Relaxed crystal structures

Ba2Ca2P2O (I4/mmm), relaxed in r2SCAN+rVV10:
{"group": "I4/mmm", "cell": {"a": 4.628, "c": 16.616}, "sites": [["Ba", "4e", 0, 0, 0.1705], ["Ca", "4c", 0, 0.5, 0], ["P", "4e", 0, 0, 0.376], ["O", "2a", 0, 0, 0]]}

Ba8P5Br (I-4), relaxed in r2SCAN+rVV10:
{"group": "I-4", "cell": {"a": 9.803, "c": 9.739}, "sites": [["Ba", "8g", 0.0655, 0.3103, 0.9338], ["Ba", "8g", 0.0785, 0.168, 0.3097], ["P", "2a", 0, 0, 0], ["P", "8g", 0.1314, 0.245, 0.6239], ["Br", "2c", 0, 0.5, 0.25]]}

Ba4Bi2O (I4mm), relaxed in r2SCAN+rVV10:
{"group": "I4mm", "cell": {"a": 5.263, "c": 18.778}, "sites": [["Ba", "2a", 0, 0, 0], ["Ba", "2a", 0, 0, 0.3437], ["Ba", "4b", 0, 0.5, 0.1632], ["Bi", "2a", 0, 0, 0.5276], ["Bi", "2a", 0, 0, 0.8023], ["O", "2a", 0, 0, 0.1439]]}

Ba4P2O (Cmce), relaxed in r2SCAN+rVV10:
{"group": "Cmce", "cell": {"a": 7.131, "b": 16.56, "c": 7.451}, "sites": [["Ba", "8e", 0.25, 0.0179, 0.25], ["Ba", "8f", 0, 0.1764, 0.9411], ["P", "8f", 0, 0.135, 0.5213], ["O", "4a", 0, 0, 0]]}

Ba4P2O (Pbca), relaxed in r2SCAN+rVV10:
{"group": "Pbca", "cell": {"a": 7.155, "b": 16.594, "c": 7.427}, "sites": [["Ba", "8c", 0.268, 0.0181, 0.2306], ["Ba", "8c", -0.011, 0.176, 0.9416], ["P", "8c", 0.0123, 0.1359, 0.5201], ["O", "4a", 0, 0, 0]]}

Ba2Ag2Te3 (C2/m), relaxed in r2SCAN+rVV10:
{"group": "C2/m", "cell": {"a": 17.222, "b": 4.644, "c": 13.61, "beta": 121.4}, "sites": [["Ag", "4i", 0.0346, 0, 0.3298], ["Ag", "4i", 0.4114, 0, 0.3268], ["Ba", "4i", 0.2611, 0, 0.6544], ["Ba", "4i", 0.4038, 0, 0.0482], ["Te", "4i", 0.0884, 0, 0.1617], ["Te", "4i", 0.1653, 0, 0.8208], ["Te", "4i", 0.3919, 0, 0.5259]]}

Ba2Zn2Sb2O (P63/mmc), relaxed in r2SCAN+rVV10:
{"group": "P6_3/mmc", "cell": {"a": 4.581, "c": 20.105}, "sites": [["Ba", "2a", 0, 0, 0], ["Ba", "2b", 0, 0, 0.25], ["Zn", "4f", "1/3", "2/3", 0.1492], ["Sb", "4f", "1/3", "2/3", 0.613], ["O", "2c", "1/3", "2/3", 0.25]]}
